Computed properties of YPt2Cu3 (Imm2)

YPt2Cu3 was modelled from YPt2Au3 (Imm2; itself a constructed crystal) by replacing Au by Cu.

Method
Structure relaxed by r2SCAN in a DFT program. Relaxed separately: the hybrid HSE06.

Computing times, on virtual CPUs of a shared Intel Xeon server
Method | k-points | One run
r2SCAN | 10×10×10 | 3.2 min on 2 CPUs
r2SCAN+SOC | 10×10×10 | 3.4 min on 4 CPUs
HSE06 | 8×8×8 | 2.1 min on 8 CPUs
One run is the wall time to compute the 6-atom cell from scratch, at fixed geometry with those k-points, plus any analysis of its bands, orbitals and charges, which differs between methods.

The plasma energy is the unscreened one, from the bands' slopes on the Fermi surface, which was sampled on a fine grid of its own, and not on the k-mesh. It is not the plasmon's energy, which is shifted by transitions between bands. Among metals that have been measured, Drude fits to optical data mostly come within 10% of such values for simple and noble metals. They are up to about 40% lower for transition metals and their compounds, and lower still for strongly correlated ones. The mean over directions is a root mean square. Spin-orbit coupling can matter with Pt: in tests on metals with 5d elements, it lowered the plasma energy by 5% typically and 17% at most. The resistivity is only the part that phonons cause in a perfect, ordered crystal, by the Boltzmann equation with harmonic phonons and no thermal expansion. In tests, half of 74 compounds measured 1.1 to 2 times r2SCAN's value, or 1.2 to 2.1 times PBEsol's, in part from their defects. A quarter measured more, carbides often several times as much, and a few about a third less than was computed. Spin-orbit coupling is left out, and can matter with Pt: in tests with Ta, W, Re, Ir and Pt, leaving it out put the resistivity 4 to 36% low. The mean over directions is the inverse of the mean conductivity, and is near a polycrystal's value. HSE06 tends to make a metal's bands too wide and its moments too large, so a GGA is often nearer to measurement.

Structure
The crystal is orthorhombic (Imm2). Its primitive cell in JSON:
{"lattice_angstrom": [[-2.4071, 2.7295, 3.6078], [2.4071, -2.7295, 3.6078], [2.4071, 2.7295, -3.6078]], "species": ["Y", "Pt", "Pt", "Cu", "Cu", "Cu"], "fractional": [[0.0042, 0.0042, 0.0], [0.8916, 0.6445, 0.2471], [0.3974, 0.6445, 0.7529], [0.7216, 0.2216, 0.5], [0.3948, 0.1451, 0.7503], [0.3948, 0.6445, 0.2497]]}

Properties
Property | r2SCAN | HSE06
Formation energy (eV/atom) | −0.593 | −0.653
Volume per atom (Å³) | 15.80 | 15.97
Resistivity from phonons at 300 K (mean over directions), in μΩ cm | 16.1 | n/a
Drude plasma energy (mean over directions), in eV | 3.68 | n/a

It has no band gap in r2SCAN. It has none in HSE06 either.

Stability
At 0 K, r2SCAN finds no imaginary vibration in a supercell of 48 atoms.